Relaxed surfaces of SZr4Si4As2Se (P4mm)

Miller indices refer to the conventional cell with roughly a = 3.6 Å, c = 16.6 Å. A slab's termination, or an adsorbate's site, needn't be the most stable one. Unless it was free, the lattice is the bulk crystal's, which may come from another functional.

A (001) slab (2 As, 1 S, 1 Se, 4 Si and 4 Zr atoms), relaxed in r2SCAN with the first 4 atoms held:
12
Lattice="3.6112 0 0 0 3.6112 0 0 0 29.6018" pbc="T T F"
Zr 1.806 1.806 12.942
As 0 0 13.857
S 1.806 1.806 15.826
Zr 0 0 16.72
Se 1.806 1.806 7.428
Zr 0 0 8.545
Si 1.806 0 10.718
Si 0 1.806 10.718
Si 1.806 0 18.922
Si 0 1.806 18.922
Zr 1.806 1.806 21.13
As 0 0 22.032

A (110) slab (8 As, 4 S, 4 Se, 16 Si and 16 Zr atoms), relaxed in r2SCAN:
48
Lattice="5.107 0 0 0 16.576 0 0 0 25.214" pbc="T T F"
Si 3.169 12.917 7.883
Si 2.419 4.362 8.166
As 2.413 6.755 8.203
As 2.386 15.308 8.33
Se 4.954 9.477 8.507
S 4.989 1.055 8.691
Zr 4.967 6.187 8.943
Zr 2.393 10.417 8.87
Zr 4.951 14.734 8.88
Zr 2.443 1.692 8.984
Si 1.081 3.969 10.143
Si 3.761 3.97 10.145
Si 3.743 12.443 10.145
Si 1.11 12.458 10.103
S 2.418 0.893 11.34
Zr 4.976 1.778 11.346
Zr 2.414 6.178 11.322
As 4.965 7.191 11.307
Se 2.398 9.2 11.25
Zr 4.95 10.228 11.322
Zr 2.405 14.617 11.311
As 4.957 15.519 11.354
Si 1.142 4.024 12.607
Si 3.695 4.024 12.607
Si 1.11 12.424 12.564
Si 3.663 12.424 12.65
S 4.972 0.893 13.874
Zr 2.423 1.778 13.868
Zr 4.967 6.178 13.892
As 2.411 7.191 13.907
Zr 2.396 10.228 13.892
Zr 4.959 14.617 13.903
As 2.404 15.519 13.86
Se 4.951 9.2 13.964
Si 1.208 3.97 15.069
Si 3.634 3.969 15.071
Si 1.19 12.443 15.069
Si 3.663 12.458 15.111
Zr 4.996 1.692 16.23
Zr 2.413 6.187 16.271
Zr 4.947 10.417 16.344
Zr 2.397 14.734 16.334
S 2.436 1.055 16.523
Se 2.4 9.477 16.707
As 4.94 15.308 16.884
Si 4.973 4.362 17.048
As 4.967 6.755 17.011
Si 0.615 12.917 17.331

A (102) slab (16 As, 8 S, 8 Se, 32 Si and 32 Zr atoms), relaxed in r2SCAN with the first 36 atoms held:
96
Lattice="7.2224 0 0 0 18.0811 0 0 0 28.2595" pbc="T T F"
Zr 0 7.934 12.011
Zr 3.611 7.934 12.011
Zr 0 16.884 11.972
Zr 3.611 16.884 11.972
Zr 1.806 3.576 12.082
Zr 5.417 3.576 12.082
Zr 1.806 12.7 12.118
Zr 5.417 12.7 12.118
Si 1.806 0.831 12.855
Si 5.417 0.831 12.855
Si 1.806 9.939 12.884
Si 5.417 9.939 12.884
Se 1.806 6.268 13.254
Se 5.417 6.268 13.254
S 1.806 15.343 13.27
S 5.417 15.343 13.27
As 0 3.737 14.121
As 3.611 3.737 14.121
As 0 12.817 14.138
As 3.611 12.817 14.138
Si 0 0.11 14.51
Si 3.611 0.11 14.51
Si 0 9.217 14.54
Si 3.611 9.217 14.54
Zr 0 6.492 15.322
Zr 3.611 6.492 15.322
Zr 0 15.442 15.282
Zr 3.611 15.442 15.282
Zr 1.806 2.133 15.392
Zr 5.417 2.133 15.392
Zr 1.806 11.257 15.428
Zr 5.417 11.257 15.428
Si 1.806 8.496 16.195
Si 5.417 8.496 16.195
Si 1.806 17.47 16.166
Si 5.417 17.47 16.166
As 0 6.793 7.406
As 0 15.87 7.356
Si 0 2.799 7.934
Si 3.611 2.903 7.947
Si 0 11.977 7.957
Si 3.611 12.094 7.964
Zr 1.661 5.011 8.742
Zr 5.561 5.011 8.742
Zr 0 9.331 8.729
Zr 0 0.133 8.783
Zr 3.611 9.543 8.849
Zr 1.662 14.191 8.787
Zr 5.56 14.191 8.787
Zr 3.611 0.349 8.888
Si 1.789 2.287 9.496
Si 5.434 2.287 9.496
Si 1.789 11.436 9.517
Si 5.433 11.436 9.517
Se 1.865 7.72 9.84
Se 5.357 7.72 9.84
S 1.868 16.786 9.912
S 5.355 16.786 9.912
As 3.611 5.142 10.642
As 3.611 14.236 10.676
As 0 5.162 10.779
As 0 14.245 10.805
Si 0 1.53 11.243
Si 0 10.639 11.242
Si 3.611 1.564 11.279
Si 3.611 10.675 11.291
S 1.796 13.909 16.631
S 5.426 13.909 16.631
Se 1.792 4.831 16.655
Se 5.431 4.831 16.655
As 3.611 2.296 17.416
As 3.611 11.343 17.406
As 0 2.295 17.507
As 0 11.346 17.485
Si 3.611 16.74 17.722
Si 3.611 7.749 17.773
Si 0 16.797 18.007
Si 0 7.808 18.056
Zr 1.906 0.721 18.66
Zr 5.317 0.721 18.66
Zr 1.903 9.831 18.688
Zr 5.319 9.831 18.688
Zr 3.611 13.827 18.67
Zr 0 13.859 18.722
Zr 3.611 4.828 18.764
Zr 0 4.881 18.822
Si 1.987 7.113 19.438
Si 5.235 7.113 19.438
Si 1.999 16.109 19.393
Si 5.224 16.109 19.393
S 1.8 12.431 19.893
S 5.422 12.431 19.893
Se 1.797 3.318 20.091
Se 5.426 3.318 20.091
As 3.611 8.483 20.796
As 3.611 17.472 20.762

A (110) slab (8 As, 4 S, 4 Se, 16 Si and 16 Zr atoms), relaxed in r2SCAN with the first 24 atoms held:
48
Lattice="5.107 0 0 0 16.576 0 0 0 23.9373" pbc="T T F"
S 2.554 0.947 10.054
Zr 0 1.842 10.054
Zr 2.554 6.261 10.054
As 0 7.223 10.054
Se 2.554 9.197 10.054
Zr 0 10.228 10.054
Zr 2.554 14.64 10.054
As 0 15.554 10.054
Si 1.277 4.054 11.33
Si 3.83 4.054 11.33
Si 1.277 12.415 11.33
Si 3.83 12.415 11.33
S 0 0.947 12.607
Zr 2.554 1.842 12.607
Zr 0 6.261 12.607
As 2.554 7.223 12.607
Se 0 9.197 12.607
Zr 2.554 10.228 12.607
Zr 0 14.64 12.607
As 2.554 15.554 12.607
Si 1.277 4.054 13.884
Si 3.83 4.054 13.884
Si 1.277 12.415 13.884
Si 3.83 12.415 13.884
As 2.554 15.381 7.097
As 2.554 7.093 7.234
Se 0 9.459 7.201
S 0 1.094 7.412
Zr 0 14.906 7.622
Zr 0 6.437 7.653
Zr 2.554 10.14 7.68
Zr 2.554 1.661 7.755
Si 1.284 4.05 8.749
Si 3.823 4.05 8.749
Si 1.279 12.426 8.783
Si 3.828 12.426 8.783
Zr 2.554 6.246 15.043
Zr 2.554 14.685 15.037
Zr 0 1.908 15.061
Zr 0 10.352 15.149
S 2.554 0.966 15.209
Se 2.554 9.207 15.376
As 0 14.814 16.012
Si 1.302 4.051 16.317
Si 3.805 4.051 16.317
Si 1.286 12.528 16.294
Si 3.821 12.528 16.294
As 0 6.21 16.382

A (112) slab (10 As, 5 S, 5 Se, 20 Si and 20 Zr atoms), relaxed in r2SCAN with the first 16 atoms held:
60
Lattice="5.107 0 0 0 17.3449 0 0 0 25.9294" pbc="T T F"
Zr 0 8.271 11.108
Zr 2.554 16.849 11.079
Zr 0 3.728 12.381
Zr 2.554 12.487 12.407
As 2.554 4.647 12.664
As 0 13.361 12.677
Si 1.277 1.242 12.951
Si 3.83 1.242 12.951
Si 1.277 9.985 12.972
Si 3.83 9.985 12.972
Se 0 6.534 13.245
S 2.554 15.243 13.256
Zr 2.554 7.519 13.549
Zr 0 16.097 13.52
Zr 2.554 2.976 14.821
Zr 0 11.735 14.848
As 2.554 5.141 7.156
As 0 14.623 7.311
Zr 0 5.207 7.717
Zr 2.554 14.256 7.767
Si 1.314 2.675 8.101
Si 3.793 2.675 8.101
Se 0 8.111 8.116
Si 1.275 11.544 8.164
Si 3.832 11.544 8.164
S 2.554 16.837 8.368
Zr 0 0.171 8.737
Zr 2.554 9.111 8.695
Zr 2.554 4.444 10
Zr 0 13.287 9.969
As 0 5.414 10.253
As 2.554 14.121 10.296
Si 1.261 1.998 10.513
Si 3.846 1.998 10.513
Si 1.305 10.769 10.522
Si 3.802 10.769 10.522
Se 2.554 7.324 10.725
S 0 16.014 10.813
As 0 3.903 15.15
As 2.554 12.624 15.114
Si 1.27 0.508 15.358
Si 3.837 0.508 15.358
Si 1.285 9.259 15.435
Si 3.822 9.259 15.435
S 0 14.526 15.627
Se 2.554 5.759 15.72
Zr 2.554 15.406 15.878
Zr 0 6.78 15.986
Zr 0 2.267 17.202
Zr 2.554 11.096 17.241
Si 1.284 8.577 17.837
Si 3.823 8.577 17.837
As 0 11.728 17.843
Si 1.291 17.169 17.768
Si 3.816 17.169 17.768
As 2.554 2.416 17.929
Zr 0 14.523 18.051
Zr 2.554 6.206 18.242
S 2.554 14.013 18.231
Se 0 5.256 18.444

A (111) slab (10 As, 5 S, 5 Se, 20 Si and 20 Zr atoms), relaxed in r2SCAN with the first 21 atoms held:
60
Lattice="5.107 0 0 2.5535 16.7716 0 0 0 27.2708" pbc="T T F"
Zr 2.554 13.691 11.624
As 5.107 14.595 11.764
S 2.554 16.541 12.063
Zr 2.554 0.654 12.2
Si 3.83 11.298 12.547
Si 6.384 11.298 12.547
Zr 5.107 5.022 12.872
As 2.554 5.973 13.019
Se 5.107 7.924 13.32
Zr 2.554 8.943 13.476
Si 1.277 2.646 13.798
Si 3.83 2.646 13.798
Zr 5.107 13.303 14.148
As 2.554 14.206 14.287
S 5.107 16.153 14.587
Zr 5.107 0.265 14.723
Si 3.83 10.909 15.071
Si 6.384 10.909 15.071
Zr 2.554 4.633 15.396
As 5.107 5.584 15.543
Se 2.554 7.535 15.843
As 2.554 5.701 7.495
Si 3.858 12.206 7.661
Si 6.356 12.206 7.661
Zr 5.107 5.796 8.038
Se 5.107 8.812 7.999
As 2.554 14.365 8.026
Zr 2.554 9.889 8.437
Si 1.316 3.37 8.805
Si 3.791 3.37 8.805
Zr 5.107 14.148 9.246
S 2.554 0.147 9.473
Zr 5.107 1.047 9.795
Si 3.821 11.737 10.061
Si 6.393 11.737 10.061
Zr 2.554 5.394 10.411
As 5.107 6.398 10.511
Se 2.554 8.355 10.668
Zr 5.107 9.332 10.888
Si 1.255 3.041 11.281
Si 3.852 3.041 11.281
Zr 5.107 8.581 15.994
Si 1.274 2.269 16.288
Si 3.833 2.269 16.288
Zr 2.554 12.942 16.669
As 5.107 13.861 16.765
S 2.554 15.796 17.022
Zr 5.107 16.707 17.151
Si 3.832 10.594 17.637
Si 6.382 10.594 17.637
Zr 5.107 4.275 17.838
Zr 2.554 8.281 18.305
As 2.554 4.518 18.543
Se 5.107 7.352 18.623
Si 1.285 1.931 18.777
Si 3.822 1.931 18.777
Zr 5.107 12.868 19.076
Zr 2.554 16.103 19.419
As 2.554 13.277 19.696
S 5.107 15.632 19.681

A (113) slab (10 As, 5 S, 5 Se, 20 Si and 20 Zr atoms), relaxed in r2SCAN with the first 24 atoms held:
60
Lattice="5.107 0 0 2.5535 18.2606 0 0 0 25.8567" pbc="T T F"
Zr 2.554 1.398 10.939
S 2.554 13.764 11.028
Si 3.83 17.12 11.172
Si 6.384 17.12 11.172
As 5.107 2.272 11.343
Zr 5.107 14.576 11.403
Zr 5.107 10.075 12.136
Se 2.554 4.064 12.171
Si 1.277 7.52 12.361
Si 3.83 7.52 12.361
As 2.554 10.905 12.52
Zr 5.107 5 12.603
Zr 5.107 0.327 13.257
S 5.107 12.693 13.346
Si 3.83 16.048 13.49
Si 6.384 16.048 13.49
As 2.554 1.201 13.66
Zr 2.554 13.505 13.721
Se 5.107 2.993 14.489
Zr 2.554 9.004 14.454
Si 1.277 6.449 14.679
Si 3.83 6.449 14.679
As 5.107 9.834 14.837
Zr 2.554 3.928 14.921
As 2.554 12.747 7.312
Se 2.554 6.325 7.506
Si 3.819 9.719 7.798
Si 6.395 9.719 7.798
Zr 5.107 12.446 7.781
Zr 5.107 7.286 8.02
As 2.554 2.499 8.252
S 5.107 14.921 8.703
Zr 5.107 2.329 8.773
Si 3.864 18.089 8.863
Si 6.35 18.089 8.863
Zr 2.554 15.547 9.185
Se 5.107 5.124 9.729
Zr 2.554 11.179 9.836
Si 1.258 8.64 10.064
Si 3.849 8.64 10.064
Zr 2.554 6.12 10.242
As 5.107 11.97 10.264
S 2.554 11.645 15.588
Zr 5.107 17.517 15.624
Si 3.831 14.968 15.757
Si 6.383 14.968 15.757
Zr 5.107 12.464 15.953
As 5.107 0.155 16.142
Zr 5.107 8.032 16.733
Si 1.263 5.458 16.958
Si 3.844 5.458 16.958
Zr 5.107 2.969 17.068
Se 2.554 2.147 17.227
As 2.554 8.537 17.418
Zr 2.554 16.346 17.778
Zr 2.554 11.294 17.984
S 5.107 10.739 18.087
Si 3.851 13.924 18.05
Si 6.363 13.924 18.05
As 5.107 16.488 18.52

A (102) slab (8 As, 4 S, 4 Se, 16 Si and 16 Zr atoms), relaxed in r2SCAN with the first 20 atoms held:
48
Lattice="3.6112 0 0 0 18.0811 0 0 0 27.3908" pbc="T T F"
Si 0 1.552 11.2
Si 0 10.66 11.229
Zr 0 7.934 12.011
Zr 0 16.884 11.972
Zr 1.806 3.576 12.082
Zr 1.806 12.7 12.118
Si 1.806 0.831 12.855
Si 1.806 9.939 12.884
Se 1.806 6.268 13.254
S 1.806 15.343 13.27
As 0 3.737 14.121
As 0 12.817 14.138
Si 0 0.11 14.51
Si 0 9.217 14.54
Zr 0 6.492 15.322
Zr 0 15.442 15.282
Zr 1.806 2.133 15.392
Zr 1.806 11.257 15.428
Si 1.806 8.496 16.195
Si 1.806 17.47 16.166
As 0 15.971 7.261
As 0 6.903 7.448
Si 0 2.858 7.964
Si 0 12.051 7.986
Zr 1.806 5.047 8.704
Zr 0 9.396 8.743
Zr 1.806 14.286 8.704
Zr 0 0.142 8.78
Si 1.806 2.231 9.464
Si 1.806 11.407 9.496
Se 1.806 7.708 9.883
S 1.806 16.751 9.981
As 0 5.153 10.722
As 0 14.233 10.723
Se 1.806 4.839 16.64
S 1.806 13.913 16.616
As 0 2.315 17.445
As 0 11.368 17.43
Si 0 7.792 17.939
Si 0 16.776 17.886
Zr 1.806 0.802 18.654
Zr 1.806 9.919 18.683
Zr 0 13.909 18.656
Zr 0 4.923 18.757
Si 1.806 16.176 19.41
Si 1.806 7.183 19.456
S 1.806 12.433 19.871
Se 1.806 3.328 20.067

A (212) slab (14 As, 7 S, 7 Se, 28 Si and 28 Zr atoms), relaxed in r2SCAN with the first 32 atoms held:
84
Lattice="8.0749 0 0 1.615 16.8878 0 0 0 25.6884" pbc="T T F"
Si 4.845 5.166 10.871
Si 1.615 13.681 10.857
Zr 3.23 7.466 11.245
Zr 8.075 16.007 11.226
Zr 0.807 2.982 11.296
Zr 5.652 11.515 11.279
Si 4.037 13.836 11.649
Si 7.267 5.32 11.663
S 0.807 0.151 11.848
Se 5.652 8.632 11.841
As 3.23 2.239 12.264
As 8.075 10.725 12.255
Si 6.46 13.99 12.442
Si 1.615 5.475 12.456
Zr 8.075 7.775 12.83
Zr 4.845 16.316 12.811
Zr 5.652 3.291 12.881
Zr 2.422 11.824 12.864
Si 4.037 5.629 13.248
Si 8.882 14.145 13.234
S 5.652 0.46 13.433
Se 2.422 8.941 13.426
As 8.075 2.548 13.849
As 4.845 11.034 13.841
Si 6.46 5.784 14.041
Si 3.23 14.299 14.027
Zr 4.845 8.084 14.415
Zr 7.267 12.132 14.449
Zr 1.615 16.625 14.397
Zr 2.422 3.6 14.467
Si 0.807 5.938 14.834
Si 5.652 14.453 14.82
As 4.695 1.218 7.233
As 1.468 9.639 7.278
Si 3.158 4.704 7.813
Si 7.983 13.261 7.807
As 1.503 2.838 8.144
Zr 6.956 2.046 8.203
Zr 1.773 7.082 8.164
Zr 3.711 10.637 8.172
As 6.372 11.362 8.163
Zr 6.642 15.656 8.261
Se 4.247 7.907 8.511
Si 2.354 13.127 8.541
Si 5.595 4.562 8.558
S 9.037 16.362 8.666
Si 8.173 4.844 9.165
Si 4.93 13.401 9.174
Zr 3.968 2.662 9.698
Zr 6.442 7.005 9.708
Zr 8.817 11.209 9.689
Zr 3.18 15.597 9.755
Si 2.426 5.052 10.12
Si 7.269 13.571 10.124
Se 8.769 8.328 10.228
S 5.524 16.743 10.264
As 6.442 1.919 10.696
As 3.221 10.378 10.671
S 2.45 0.769 14.977
Se 7.263 9.265 15.043
As 4.869 2.818 15.405
As 1.619 11.292 15.452
Si 8.074 14.594 15.601
Si 3.206 6.071 15.657
Zr 7.261 3.903 15.947
Zr 4.019 12.435 15.919
Zr 4.906 0.025 15.982
Zr 1.647 8.412 16.038
Si 2.441 14.701 16.587
S 7.366 0.964 16.702
Si 5.637 6.13 16.651
Se 4.109 9.426 16.876
Si 8.051 6.411 17.086
Si 4.857 14.935 17.071
Zr 1.76 0.436 17.289
As 1.449 3.424 17.264
Zr 6.568 8.654 17.436
As 6.251 12.303 17.364
Zr 3.953 3.866 17.542
Zr 8.776 12.583 17.516
Si 7.122 14.686 17.925
Si 2.118 5.816 17.959
S 3.98 1.283 18.209
Se 8.74 9.806 18.363

A (213) slab (14 As, 7 S, 7 Se, 28 Si and 28 Zr atoms), relaxed in r2SCAN with the first 36 atoms held:
84
Lattice="8.0749 0 0 -1.615 17.2696 0 0 0 26.4153" pbc="T T F"
Zr 2.422 12.393 11.105
S 0.807 0.677 11.165
Si 1.615 6.033 11.282
Si 0.807 14.738 11.261
As 3.23 2.793 11.387
Zr 0 8.358 11.443
Zr 5.652 3.898 11.906
Se 2.422 9.574 11.929
Si 3.23 14.965 12.036
Si 4.037 6.26 12.057
Zr 3.23 0.045 12.191
As 4.845 11.696 12.15
S 5.652 1.13 12.715
Zr -0.807 12.846 12.655
Si 6.46 6.486 12.832
Si 5.652 15.191 12.811
As 0 3.246 12.937
Zr 4.845 8.811 12.993
Zr 2.422 4.351 13.456
Se -0.807 10.027 13.479
Si 0.807 6.713 13.607
Si 0 15.418 13.586
Zr 0 0.498 13.741
As 1.615 12.149 13.7
Zr 4.037 13.299 14.206
S 2.422 1.583 14.265
Si 3.23 6.939 14.382
Si 2.422 15.644 14.361
As 4.845 3.699 14.488
Zr 1.615 9.264 14.544
Zr 7.267 4.804 15.006
Se 4.037 10.48 15.029
Si 4.845 15.871 15.136
Si 5.652 7.166 15.157
Zr 4.845 0.951 15.291
As 6.46 12.602 15.251
As 6.291 10.17 7.37
As 1.449 1.736 8.079
Zr 0.518 11.39 8.146
Si -0.624 14.032 8.178
Si -0.087 5.305 8.282
As 3.106 11.912 8.327
Zr 6.6 7.714 8.409
Se 0.99 8.599 8.697
As 6.369 3.441 8.792
Zr 3.736 2.636 8.902
Si 1.706 14.052 8.949
Si 2.352 5.231 9.049
Zr 0.196 16.532 9.197
Zr 5.608 12.002 9.505
S 4.234 0.165 9.588
Si 4.938 5.561 9.613
Si 4.013 14.355 9.773
Zr 3.2 7.777 9.95
Zr 0.749 3.425 10.342
Se 5.542 9.158 10.355
Si 6.498 14.56 10.371
Si 7.271 5.854 10.545
As -0.03 11.233 10.618
Zr 4.846 16.862 10.799
Zr 0.829 13.741 15.683
S 7.296 2.022 15.787
As 1.643 4.093 16.011
Si -0.031 7.381 15.973
Si -0.822 16.054 16.02
Zr 6.48 9.76 16.116
Zr 4.037 5.244 16.451
Si 1.636 16.285 16.594
Zr 1.653 1.404 16.87
Si 2.401 7.515 16.919
Se 0.873 10.866 16.888
Zr 5.541 14.16 17.218
Si 4.083 16.523 17.318
Si 4.818 7.853 17.355
S 4.12 2.33 17.523
Zr 3.317 10.098 17.475
As 2.852 14.238 17.576
As 6.297 4.867 17.81
Zr 0.724 5.38 18.026
Zr 6.616 1.889 18.121
Si 6.934 7.316 18.302
Se 5.371 11.478 18.267
Si 6.285 16.655 18.279
S 0.777 2.849 18.922

A (214) slab (14 As, 7 S, 7 Se, 28 Si and 28 Zr atoms), relaxed in r2SCAN with the first 32 atoms held:
84
Lattice="8.0749 0 0 3.23 17.7903 0 0 0 25.5114" pbc="T T F"
Zr 5.652 4.443 10.945
Si 4.037 6.81 10.89
Zr 7.267 13.423 10.912
Si 5.652 15.773 10.863
Zr 3.23 0.63 11.565
Si 6.46 7.103 11.642
Zr 4.845 9.433 11.601
Si 8.075 16.066 11.616
S 5.652 1.756 11.992
As 8.075 3.884 12.03
Se 7.267 10.687 11.979
As 9.69 12.819 12.014
Si 8.882 7.396 12.395
Zr 4.037 14.009 12.417
Si 10.497 16.359 12.368
Zr 2.422 5.03 12.45
Zr 8.075 1.216 13.07
Si 3.23 7.689 13.147
Zr 9.69 10.02 13.105
Si 4.845 16.652 13.12
S 2.422 2.343 13.497
As 4.845 4.471 13.535
Se 4.037 11.273 13.483
As 6.46 13.406 13.519
Si 5.652 7.982 13.899
Zr 8.882 14.596 13.922
Si 7.267 16.946 13.873
Zr 7.267 5.616 13.955
Zr 4.845 1.803 14.574
Zr 6.46 10.606 14.61
Si 9.69 17.239 14.625
Si 8.075 8.276 14.652
As 1.366 1.971 7.383
As 3.025 10.871 7.441
Si 4.243 14.818 7.829
Si 2.625 5.794 7.86
Zr 3.725 3.032 8.105
Zr 5.354 12.134 8.056
As 6.306 3.665 8.215
As 7.951 12.693 8.198
Si 4.954 5.841 8.618
Zr 3.374 8.386 8.595
Si 6.554 14.863 8.612
Zr 5.014 17.433 8.652
Se 5.853 9.436 8.803
S 4.184 0.551 8.961
Zr 0.75 3.885 9.392
Zr 2.387 12.894 9.359
Si 8.849 15.273 9.397
Si 7.238 6.279 9.45
Si 1.667 6.533 9.996
Si 3.276 15.526 9.982
Zr 6.425 0.077 10.201
Zr 8.06 8.829 10.186
Se 2.352 10.131 10.419
S 0.72 1.212 10.47
As 4.816 12.226 10.538
As 3.187 3.311 10.559
S 7.301 2.927 14.942
As 1.625 5.029 15.043
Se 8.9 11.877 15.014
As 3.243 13.977 15.1
Zr 4.052 6.171 15.385
Zr 5.681 15.163 15.356
Si 2.4 8.546 15.529
Si 4.018 17.504 15.492
Si 6.478 17.782 16.03
Zr 1.634 2.42 16.136
Si 4.871 8.848 16.119
Zr 3.249 11.243 16.156
Si 5.71 0.303 16.734
S 4.065 3.369 16.674
As 6.32 5.828 16.707
Si 7.259 9.026 16.791
Se 5.739 12.351 16.848
Zr 8.787 6.612 16.914
Zr 10.381 15.735 16.866
As 7.687 15.862 17.209
Zr 6.6 3.144 17.276
Zr 8.196 11.599 17.48
Si 7.939 0.507 17.66
Si 9.491 9.242 17.72
S 0.774 4.07 18.018
Se 10.207 13.123 18.117
